Relaxed structures from a DFT study of the Σ25 (430)[001] symmetric tilt grain boundary in fcc Ag

They can include metastable forms and reference structures, such as a clean host or a free molecule. Learned potentials proposed many of the starting structures, and made any amorphous part.

One form of the boundary (Ag126), relaxed in r2SCAN:
126
Lattice="8.2101 0 0 -2.0525 10.2626 0 0 0 26.2966" pbc="T T T"
Ag -0.005 4.302 0.054
Ag 4.11 4.304 0.063
Ag 0.001 7.202 0.224
Ag 4.104 7.182 0.248
Ag 4.105 10.063 0.638
Ag 0 10.093 0.885
Ag 6.156 2.615 1.432
Ag 2.053 2.684 1.392
Ag 2.039 5.541 1.585
Ag 6.17 5.525 1.586
Ag 2.026 8.436 1.829
Ag 6.183 8.434 1.825
Ag 0.039 1.065 2.655
Ag 4.065 1.062 2.658
Ag -0.021 3.899 2.991
Ag 4.126 3.891 2.999
Ag -0.006 6.819 3.11
Ag 4.109 6.761 3.089
Ag 4.107 9.663 3.31
Ag -0.003 9.739 3.776
Ag 2.05 2.343 4.35
Ag 6.159 2.108 4.464
Ag 2.04 5.204 4.499
Ag 6.167 5.153 4.505
Ag 2.08 8.132 4.592
Ag 6.129 8.123 4.591
Ag 0.435 0.617 5.942
Ag 3.674 0.625 5.942
Ag -0.022 3.607 5.942
Ag 4.125 3.609 5.942
Ag -0.008 6.642 5.942
Ag 4.11 6.581 5.942
Ag 4.107 9.706 5.942
Ag 2.08 8.132 7.292
Ag 6.129 8.123 7.294
Ag 6.159 2.108 7.421
Ag 2.04 5.204 7.386
Ag 6.167 5.153 7.379
Ag 2.05 2.343 7.535
Ag -0.003 9.739 8.108
Ag 4.107 9.663 8.574
Ag -0.006 6.819 8.775
Ag 4.109 6.761 8.796
Ag -0.021 3.899 8.893
Ag 4.126 3.891 8.886
Ag 0.039 1.065 9.23
Ag 4.065 1.062 9.226
Ag 2.026 8.436 10.056
Ag 6.183 8.434 10.059
Ag 2.039 5.541 10.299
Ag 6.17 5.525 10.298
Ag 6.156 2.615 10.452
Ag 2.053 2.684 10.493
Ag 0 10.093 11
Ag 4.105 10.063 11.247
Ag 4.104 7.182 11.637
Ag 0.001 7.202 11.66
Ag -0.005 4.302 11.83
Ag 4.11 4.304 11.822
Ag 0.006 1.441 12.151
Ag 4.099 1.441 12.151
Ag 2.059 8.822 12.882
Ag 6.152 8.822 12.882
Ag 2.048 5.958 13.211
Ag 6.162 5.961 13.203
Ag 2.054 3.08 13.396
Ag 6.157 3.06 13.372
Ag 2.053 0.199 13.786
Ag 6.158 0.169 14.033
Ag 4.104 7.579 14.54
Ag 0.002 7.647 14.581
Ag -0.013 4.738 14.734
Ag 4.119 4.722 14.733
Ag -0.026 1.829 14.974
Ag 4.131 1.826 14.977
Ag 2.092 9.2 15.807
Ag 6.119 9.197 15.803
Ag 2.031 6.372 16.147
Ag 6.179 6.364 16.14
Ag 2.048 3.501 16.237
Ag 6.163 3.443 16.258
Ag 2.051 0.6 16.459
Ag 6.16 0.523 16.924
Ag 4.108 7.919 17.498
Ag 4.118 5.058 17.647
Ag -0.001 8.155 17.612
Ag 0.029 2.14 17.739
Ag 4.078 2.13 17.74
Ag -0.009 5.11 17.654
Ag 2.051 0.557 19.091
Ag 6.165 3.621 19.091
Ag 2.047 3.682 19.091
Ag 2.032 6.654 19.091
Ag 6.179 6.656 19.091
Ag 2.484 9.637 19.091
Ag 5.723 9.646 19.091
Ag 0.029 2.14 20.442
Ag 4.078 2.13 20.441
Ag -0.009 5.11 20.527
Ag 4.118 5.058 20.534
Ag -0.001 8.155 20.569
Ag 4.108 7.919 20.683
Ag 6.16 0.523 21.257
Ag 2.051 0.6 21.722
Ag 6.163 3.443 21.923
Ag 2.048 3.501 21.944
Ag 2.031 6.372 22.034
Ag 6.179 6.364 22.042
Ag 2.092 9.2 22.375
Ag 6.119 9.197 22.378
Ag -0.026 1.829 23.207
Ag 4.131 1.826 23.204
Ag -0.013 4.738 23.447
Ag 4.119 4.722 23.448
Ag 0.002 7.647 23.601
Ag 4.104 7.579 23.641
Ag 6.158 0.169 24.148
Ag 2.053 0.199 24.395
Ag 2.054 3.08 24.785
Ag 6.157 3.06 24.809
Ag 2.048 5.958 24.97
Ag 6.162 5.961 24.978
Ag 2.059 8.822 25.299
Ag 6.152 8.822 25.299
Ag 0.006 1.441 26.03
Ag 4.099 1.441 26.03

One form of the boundary (Ag62), relaxed in r2SCAN:
62
Lattice="4.1051 0 0 2.0525 10.2626 0 0 0 25.8263" pbc="T T T"
Ag 4.105 4.291 0.076
Ag 4.105 7.216 0.234
Ag 4.105 10.077 0.857
Ag 2.053 2.627 1.426
Ag 2.053 5.535 1.561
Ag 2.053 8.463 1.843
Ag 4.105 1.003 2.696
Ag 4.105 3.869 2.953
Ag 4.105 6.795 3.042
Ag 4.105 9.732 3.839
Ag 2.053 2.229 4.383
Ag 2.053 5.149 4.424
Ag 2.053 8.056 4.532
Ag 4.105 0.526 5.85
Ag 4.105 3.593 5.85
Ag 4.105 6.568 5.85
Ag 2.053 8.056 7.168
Ag 2.053 2.229 7.317
Ag 2.053 5.149 7.276
Ag 4.105 9.732 7.861
Ag 4.105 3.869 8.747
Ag 4.105 6.795 8.658
Ag 4.105 1.003 9.004
Ag 2.053 8.463 9.857
Ag 2.053 5.535 10.139
Ag 2.053 2.627 10.274
Ag 4.105 10.077 10.843
Ag 4.105 7.216 11.466
Ag 4.105 4.291 11.623
Ag 4.105 1.407 11.939
Ag 2.053 8.856 12.674
Ag 2.053 5.972 12.99
Ag 2.053 3.047 13.147
Ag 2.053 0.185 13.77
Ag 4.105 7.635 14.339
Ag 4.105 4.728 14.474
Ag 4.105 1.8 14.756
Ag 2.053 9.26 15.609
Ag 2.053 6.393 15.866
Ag 2.053 3.468 15.955
Ag 2.053 0.531 16.752
Ag 4.105 5.114 17.337
Ag 4.105 8.034 17.296
Ag 4.105 2.207 17.445
Ag 2.053 3.695 18.763
Ag 2.053 6.669 18.763
Ag 2.053 9.737 18.763
Ag 4.105 2.207 20.081
Ag 4.105 5.114 20.189
Ag 4.105 8.034 20.23
Ag 2.053 0.531 20.774
Ag 2.053 3.468 21.571
Ag 2.053 6.393 21.66
Ag 2.053 9.26 21.917
Ag 4.105 1.8 22.77
Ag 4.105 4.728 23.052
Ag 4.105 7.635 23.187
Ag 2.053 0.185 23.757
Ag 2.053 3.047 24.379
Ag 2.053 5.972 24.537
Ag 2.053 8.856 24.852
Ag 4.105 1.407 25.587

One form of the boundary (Ag126), relaxed in r2SCAN:
126
Lattice="8.2101 0 0 2.0525 10.2626 0 0 0 26.3676" pbc="T T T"
Ag 4.114 5.523 0.035
Ag 8.202 5.513 0.037
Ag 4.144 8.421 0.288
Ag 8.171 8.422 0.286
Ag 2.084 1.04 1.085
Ag 6.128 1.043 1.084
Ag 2.031 3.866 1.448
Ag 6.18 3.873 1.443
Ag 2.049 6.74 1.543
Ag 6.163 6.785 1.571
Ag 2.051 9.628 1.792
Ag 6.16 9.715 2.183
Ag 4.107 2.307 2.793
Ag 8.212 2.082 2.915
Ag 8.205 5.118 2.965
Ag 4.113 5.171 2.956
Ag 4.088 8.103 3.054
Ag 8.229 8.094 3.052
Ag 2.514 0.573 4.403
Ag 5.692 0.564 4.403
Ag 2.038 3.57 4.403
Ag 6.176 3.562 4.403
Ag 2.048 6.557 4.403
Ag 6.166 6.593 4.403
Ag 2.051 9.696 4.403
Ag 8.205 5.118 5.841
Ag 4.088 8.103 5.753
Ag 8.229 8.094 5.754
Ag 8.212 2.082 5.891
Ag 4.113 5.171 5.85
Ag 4.107 2.307 6.014
Ag 6.16 9.715 6.624
Ag 2.051 9.628 7.014
Ag 6.163 6.785 7.236
Ag 2.049 6.74 7.263
Ag 2.031 3.866 7.359
Ag 6.18 3.873 7.364
Ag 2.084 1.04 7.722
Ag 6.128 1.043 7.722
Ag 4.144 8.421 8.518
Ag 8.171 8.422 8.521
Ag 4.114 5.523 8.772
Ag 8.202 5.513 8.769
Ag 8.21 2.614 8.948
Ag 4.106 2.666 8.968
Ag 6.157 10.079 9.548
Ag 2.054 10.063 9.65
Ag 2.05 7.196 10.112
Ag 6.16 7.173 10.121
Ag 2.043 4.303 10.301
Ag 6.168 4.293 10.311
Ag 2.074 1.438 10.645
Ag 6.137 1.435 10.647
Ag 4.126 8.828 11.344
Ag 8.189 8.824 11.345
Ag 4.095 5.969 11.679
Ag 8.219 5.96 11.689
Ag 4.102 3.089 11.87
Ag 8.213 3.067 11.879
Ag 8.209 0.199 12.341
Ag 4.106 0.184 12.442
Ag 2.052 7.648 13.043
Ag 6.157 7.596 13.022
Ag 2.061 4.749 13.221
Ag 6.148 4.739 13.219
Ag 2.091 1.841 13.47
Ag 6.118 1.842 13.472
Ag 4.135 9.219 14.268
Ag 8.178 9.223 14.268
Ag 4.083 6.389 14.627
Ag 8.232 6.396 14.632
Ag 8.214 3.523 14.727
Ag 4.099 3.478 14.755
Ag 8.211 0.635 14.976
Ag 4.102 0.548 15.367
Ag 6.156 7.956 15.977
Ag 2.058 5.144 16.149
Ag 6.149 5.092 16.14
Ag 2.05 8.181 16.099
Ag 2.033 2.169 16.236
Ag 6.175 2.159 16.237
Ag 8.212 0.567 17.587
Ag 4.097 3.67 17.587
Ag 8.215 3.705 17.587
Ag 4.087 6.7 17.587
Ag 8.224 6.692 17.587
Ag 4.571 9.699 17.587
Ag 7.749 9.69 17.587
Ag 2.033 2.169 18.938
Ag 6.175 2.159 18.937
Ag 2.058 5.144 19.025
Ag 6.149 5.092 19.034
Ag 2.05 8.181 19.075
Ag 6.156 7.956 19.197
Ag 4.102 0.548 19.807
Ag 8.211 0.635 20.198
Ag 4.099 3.478 20.419
Ag 8.214 3.523 20.447
Ag 4.083 6.389 20.547
Ag 8.232 6.396 20.542
Ag 4.135 9.219 20.906
Ag 8.178 9.223 20.906
Ag 2.091 1.841 21.704
Ag 6.118 1.842 21.702
Ag 2.061 4.749 21.953
Ag 6.148 4.739 21.955
Ag 2.052 7.648 22.131
Ag 6.157 7.596 22.152
Ag 4.106 0.184 22.732
Ag 8.209 0.199 22.834
Ag 4.102 3.089 23.304
Ag 8.213 3.067 23.295
Ag 4.095 5.969 23.495
Ag 8.219 5.96 23.485
Ag 4.126 8.828 23.83
Ag 8.189 8.824 23.829
Ag 2.074 1.438 24.529
Ag 6.137 1.435 24.527
Ag 2.043 4.303 24.873
Ag 6.168 4.293 24.863
Ag 2.05 7.196 25.062
Ag 6.16 7.173 25.053
Ag 2.054 10.063 25.524
Ag 6.157 10.079 25.626
Ag 8.21 2.614 26.226
Ag 4.106 2.666 26.206

One form of the boundary (Ag62), relaxed in r2SCAN:
62
Lattice="4.1051 0 0 2.0525 10.2626 0 0 0 25.8263" pbc="T T T"
Ag 4.105 4.729 0.124
Ag 4.105 7.636 0.259
Ag 2.053 0.186 0.829
Ag 2.053 3.047 1.451
Ag 2.053 5.972 1.609
Ag 2.053 8.856 1.924
Ag 4.105 1.407 2.659
Ag 4.105 4.291 2.975
Ag 4.105 7.215 3.132
Ag 4.105 10.077 3.755
Ag 2.053 2.626 4.325
Ag 2.053 5.534 4.459
Ag 2.053 8.461 4.741
Ag 4.105 1.001 5.594
Ag 4.105 3.868 5.851
Ag 4.105 6.793 5.94
Ag 4.105 9.73 6.738
Ag 2.053 2.227 7.281
Ag 2.053 5.146 7.322
Ag 2.053 8.053 7.43
Ag 4.105 0.523 8.748
Ag 4.105 3.591 8.748
Ag 4.105 6.566 8.748
Ag 2.053 8.053 10.066
Ag 2.053 2.227 10.215
Ag 2.053 5.146 10.174
Ag 4.105 9.73 10.759
Ag 4.105 3.868 11.645
Ag 4.105 6.793 11.557
Ag 4.105 1.001 11.902
Ag 2.053 8.461 12.755
Ag 2.053 5.534 13.037
Ag 2.053 2.626 13.172
Ag 4.105 10.077 13.742
Ag 4.105 7.215 14.364
Ag 4.105 4.291 14.522
Ag 4.105 1.407 14.837
Ag 2.053 8.856 15.572
Ag 2.053 5.972 15.888
Ag 2.053 3.047 16.045
Ag 2.053 0.186 16.668
Ag 4.105 7.636 17.238
Ag 4.105 4.729 17.373
Ag 4.105 1.801 17.654
Ag 2.053 9.261 18.507
Ag 2.053 6.395 18.764
Ag 2.053 3.47 18.853
Ag 2.053 0.533 19.651
Ag 4.105 5.116 20.236
Ag 4.105 8.036 20.195
Ag 4.105 2.209 20.343
Ag 2.053 3.697 21.661
Ag 2.053 6.672 21.661
Ag 2.053 9.739 21.661
Ag 4.105 2.209 22.98
Ag 4.105 5.116 23.087
Ag 4.105 8.036 23.128
Ag 2.053 0.533 23.672
Ag 2.053 3.47 24.47
Ag 2.053 6.395 24.558
Ag 2.053 9.261 24.816
Ag 4.105 1.801 25.668

One form of the boundary (Ag64), relaxed in r2SCAN:
64
Lattice="4.1051 0 0 2.0525 10.2626 0 0 0 26.7945" pbc="T T T"
Ag 4.105 5.735 0.009
Ag 4.105 8.612 0.313
Ag 2.053 1.257 0.988
Ag 2.053 4.079 1.403
Ag 2.053 6.951 1.576
Ag 2.053 9.877 1.959
Ag 4.105 2.441 2.751
Ag 4.105 5.294 2.962
Ag 4.105 8.195 3.112
Ag 2.053 0.895 3.947
Ag 2.053 3.662 4.429
Ag 2.053 6.552 4.477
Ag 2.053 9.458 4.613
Ag 4.105 1.957 5.921
Ag 4.105 5.003 5.921
Ag 4.105 7.958 5.921
Ag 2.053 9.458 7.229
Ag 2.053 3.662 7.413
Ag 2.053 6.552 7.365
Ag 2.053 0.895 7.895
Ag 4.105 8.195 8.73
Ag 4.105 5.294 8.88
Ag 4.105 2.441 9.091
Ag 2.053 9.877 9.882
Ag 2.053 6.951 10.266
Ag 2.053 4.079 10.439
Ag 2.053 1.257 10.854
Ag 4.105 8.612 11.529
Ag 4.105 5.735 11.832
Ag 4.105 2.875 12.068
Ag 0 0 12.619
Ag 2.053 7.387 13.171
Ag 2.053 4.528 13.407
Ag 2.053 1.65 13.71
Ag 4.105 9.006 14.385
Ag 4.105 6.183 14.8
Ag 4.105 3.312 14.973
Ag 4.105 0.385 15.357
Ag 2.053 7.821 16.148
Ag 2.053 4.969 16.359
Ag 2.053 2.067 16.509
Ag 4.105 9.367 17.344
Ag 4.105 6.601 17.826
Ag 4.105 3.711 17.874
Ag 4.105 0.805 18.01
Ag 2.053 2.305 19.318
Ag 2.053 5.259 19.318
Ag 2.053 8.306 19.318
Ag 4.105 0.805 20.626
Ag 4.105 3.711 20.762
Ag 4.105 6.601 20.81
Ag 4.105 9.367 21.292
Ag 2.053 2.067 22.127
Ag 2.053 4.969 22.277
Ag 2.053 7.821 22.488
Ag 4.105 0.385 23.28
Ag 4.105 3.312 23.663
Ag 4.105 6.183 23.836
Ag 4.105 9.006 24.251
Ag 2.053 1.65 24.926
Ag 2.053 4.528 25.23
Ag 2.053 7.387 25.465
Ag 0 0 26.017
Ag 4.105 2.875 26.568

One form of the boundary (Ag124), relaxed in r2SCAN:
124
Lattice="8.2101 0 0 -2.0525 10.2626 0 0 0 25.8213" pbc="T T T"
Ag 0 5.735 0.115
Ag 4.105 5.737 0.115
Ag -0.005 8.644 0.416
Ag 4.111 8.645 0.415
Ag 2.062 1.19 1.214
Ag 6.147 1.191 1.214
Ag 2.053 4.067 1.491
Ag 6.157 4.065 1.494
Ag 2.054 6.996 1.614
Ag 6.156 6.987 1.616
Ag 6.156 9.879 2.269
Ag 2.054 9.898 2.376
Ag 0.001 2.427 2.858
Ag 4.103 2.399 2.903
Ag 0.004 5.335 2.969
Ag 4.1 5.321 2.972
Ag 4.113 8.246 3.161
Ag -0.008 8.251 3.161
Ag 1.876 0.726 4.262
Ag 6.334 0.723 4.263
Ag 2.044 3.718 4.377
Ag 6.166 3.708 4.378
Ag 2.052 6.687 4.421
Ag 6.157 6.657 4.418
Ag 2.052 9.756 5.4
Ag 4.104 2.259 5.803
Ag 0.001 5.145 5.832
Ag 4.103 5.147 5.827
Ag -0.007 8.036 5.82
Ag 4.112 8.037 5.821
Ag 0.001 2.25 5.863
Ag 6.157 9.75 6.334
Ag 2.052 6.688 7.235
Ag 6.158 6.695 7.236
Ag 2.058 3.732 7.285
Ag 6.152 3.738 7.284
Ag 2.225 0.761 7.415
Ag 5.985 0.763 7.414
Ag 0.003 8.282 8.484
Ag 4.103 8.285 8.484
Ag -0.001 5.352 8.687
Ag 4.106 5.367 8.69
Ag -0.002 2.425 8.763
Ag 4.106 2.46 8.808
Ag 6.159 9.925 9.315
Ag 2.051 9.906 9.393
Ag 2.051 7.023 10.036
Ag 6.159 7.028 10.042
Ag 2.052 4.098 10.168
Ag 6.158 4.102 10.167
Ag 2.047 1.225 10.452
Ag 6.162 1.224 10.451
Ag 0.007 8.677 11.241
Ag 4.099 8.676 11.24
Ag 0.001 5.772 11.543
Ag 4.104 5.771 11.542
Ag -0.001 2.855 11.683
Ag 4.106 2.851 11.698
Ag -0.001 0.014 12.257
Ag 4.106 0.016 12.322
Ag 2.053 7.44 12.886
Ag 6.157 7.447 12.873
Ag 2.052 4.525 13.026
Ag 6.158 4.527 13.026
Ag 2.047 1.618 13.326
Ag 6.163 1.619 13.327
Ag 0.01 9.071 14.125
Ag 4.096 9.073 14.124
Ag 0.001 6.198 14.404
Ag 4.105 6.195 14.401
Ag 0.001 3.276 14.527
Ag 4.104 3.267 14.525
Ag 0.001 0.384 15.18
Ag 4.104 0.364 15.287
Ag 6.156 7.836 15.768
Ag 2.055 7.864 15.813
Ag 2.057 4.942 15.882
Ag 6.153 4.928 15.879
Ag 2.045 2.016 16.072
Ag 6.165 2.012 16.071
Ag -0.177 9.54 17.174
Ag 4.282 9.537 17.173
Ag 0 3.605 17.328
Ag 4.105 3.576 17.332
Ag 4.113 6.545 17.288
Ag -0.008 6.554 17.288
Ag 4.106 0.507 18.311
Ag 2.046 2.226 18.732
Ag 6.165 2.227 18.731
Ag 2.055 5.115 18.737
Ag 6.156 5.117 18.743
Ag 2.053 8.004 18.714
Ag 6.157 8.013 18.773
Ag 0 0.512 19.245
Ag 0 3.568 20.147
Ag 4.106 3.575 20.145
Ag 0.006 6.525 20.194
Ag 4.1 6.531 20.195
Ag 0.173 9.5 20.325
Ag 3.932 9.502 20.325
Ag 2.055 1.977 21.395
Ag 6.155 1.981 21.395
Ag 2.052 4.896 21.6
Ag 6.158 4.911 21.598
Ag 2.052 7.802 21.718
Ag 6.159 7.837 21.673
Ag -0.001 0.338 22.225
Ag 4.106 0.357 22.304
Ag 4.107 3.24 22.947
Ag -0.002 3.235 22.953
Ag -0.001 6.161 23.078
Ag 4.106 6.164 23.078
Ag -0.005 9.039 23.362
Ag 4.11 9.038 23.362
Ag 2.059 1.587 24.151
Ag 6.151 1.586 24.152
Ag 2.054 4.491 24.452
Ag 6.156 4.491 24.454
Ag 2.052 7.412 24.609
Ag 6.159 7.407 24.593
Ag 2.051 10.246 25.233
Ag 6.159 10.249 25.168
Ag 0 2.816 25.784
Ag 4.104 2.823 25.797

The cleaved cell (Ag62), relaxed in r2SCAN:
62
Lattice="4.1051 0 0 2.0525 10.2626 0 0 0 38.8263" pbc="T T F"
Ag 2.055 8.035 6.974
Ag 2.055 5.183 7.282
Ag 2.055 2.298 7.596
Ag 4.107 9.689 7.999
Ag 4.107 6.805 8.434
Ag 4.107 3.917 8.745
Ag 4.107 1.028 9.117
Ag 2.055 8.463 9.738
Ag 2.055 5.582 10.095
Ag 2.055 2.676 10.383
Ag 4.107 10.075 10.894
Ag 4.107 7.217 11.361
Ag 4.107 4.329 11.637
Ag 4.107 1.428 12.004
Ag 2.055 8.851 12.627
Ag 2.055 5.996 12.975
Ag 2.055 3.078 13.203
Ag 2.055 0.187 13.804
Ag 4.107 7.637 14.304
Ag 4.107 4.747 14.49
Ag 4.107 1.81 14.795
Ag 2.055 9.256 15.587
Ag 2.055 6.403 15.864
Ag 2.055 3.48 15.988
Ag 2.055 0.526 16.782
Ag 4.107 8.037 17.315
Ag 4.107 5.125 17.355
Ag 4.107 2.208 17.474
Ag 2.055 3.702 18.789
Ag 2.055 6.679 18.8
Ag 2.055 9.738 18.799
Ag 4.107 2.203 20.1
Ag 4.107 5.125 20.207
Ag 4.107 8.039 20.268
Ag 2.055 0.528 20.815
Ag 2.055 3.478 21.579
Ag 2.055 6.398 21.711
Ag 2.055 9.245 21.981
Ag 4.107 1.792 22.778
Ag 4.107 4.735 23.079
Ag 4.107 7.622 23.292
Ag 2.055 0.168 23.804
Ag 2.055 3.063 24.367
Ag 2.055 5.978 24.612
Ag 2.055 8.834 24.965
Ag 4.107 1.409 25.557
Ag 4.107 4.32 25.912
Ag 4.107 7.207 26.212
Ag 4.107 10.045 26.713
Ag 2.055 2.657 27.197
Ag 2.055 5.555 27.499
Ag 2.055 8.43 27.888
Ag 4.107 1.011 28.391
Ag 4.107 3.913 28.759
Ag 4.107 6.807 29.089
Ag 4.107 9.638 29.645
Ag 2.055 2.253 30.079
Ag 2.055 5.145 30.411
Ag 2.055 8.035 30.788
Ag 4.107 0.63 31.187
Ag 4.107 3.517 31.554
Ag 4.107 6.391 31.852

The cleaved cell (Ag62), relaxed in r2SCAN:
62
Lattice="4.1051 0 0 2.0525 10.2626 0 0 0 38.8263" pbc="T T F"
Ag 4.107 6.405 6.597
Ag 2.055 7.995 7.681
Ag 2.055 5.106 7.985
Ag 2.055 2.252 8.337
Ag 4.107 9.639 8.742
Ag 4.107 6.789 9.311
Ag 4.107 3.883 9.488
Ag 4.107 0.987 9.852
Ag 2.055 8.442 10.502
Ag 2.055 5.539 10.871
Ag 2.055 2.647 11.115
Ag 4.107 10.051 11.638
Ag 4.107 7.197 12.146
Ag 4.107 4.301 12.395
Ag 4.107 1.406 12.743
Ag 2.055 8.837 13.391
Ag 2.055 5.976 13.749
Ag 2.055 3.059 13.94
Ag 2.055 0.175 14.54
Ag 4.107 7.626 15.061
Ag 4.107 4.73 15.247
Ag 4.107 1.794 15.537
Ag 2.055 9.247 16.344
Ag 2.055 6.396 16.628
Ag 2.055 3.471 16.729
Ag 2.055 0.524 17.516
Ag 4.107 5.121 18.112
Ag 4.107 8.038 18.071
Ag 4.107 2.201 18.212
Ag 2.055 3.701 19.53
Ag 2.055 6.676 19.542
Ag 2.055 9.734 19.539
Ag 4.107 2.206 20.836
Ag 4.107 5.125 20.96
Ag 4.107 8.035 21.022
Ag 2.055 0.527 21.53
Ag 2.055 3.484 22.316
Ag 2.055 6.405 22.458
Ag 2.055 9.256 22.724
Ag 4.107 1.803 23.512
Ag 4.107 4.748 23.826
Ag 4.107 7.634 24.034
Ag 2.055 0.181 24.525
Ag 2.055 3.083 25.094
Ag 2.055 5.997 25.357
Ag 2.055 8.847 25.703
Ag 4.107 1.429 26.281
Ag 4.107 4.346 26.658
Ag 4.107 7.225 26.972
Ag 4.107 10.065 27.432
Ag 2.055 2.69 27.915
Ag 2.055 5.595 28.244
Ag 2.055 8.445 28.618
Ag 4.107 1.053 29.098
Ag 4.107 3.961 29.487
Ag 4.107 6.807 29.93
Ag 4.107 9.681 30.344
Ag 2.055 2.301 30.798
Ag 2.055 5.206 31.137
Ag 2.055 8.065 31.433
Ag 4.107 0.657 31.879
Ag 4.107 3.558 32.23
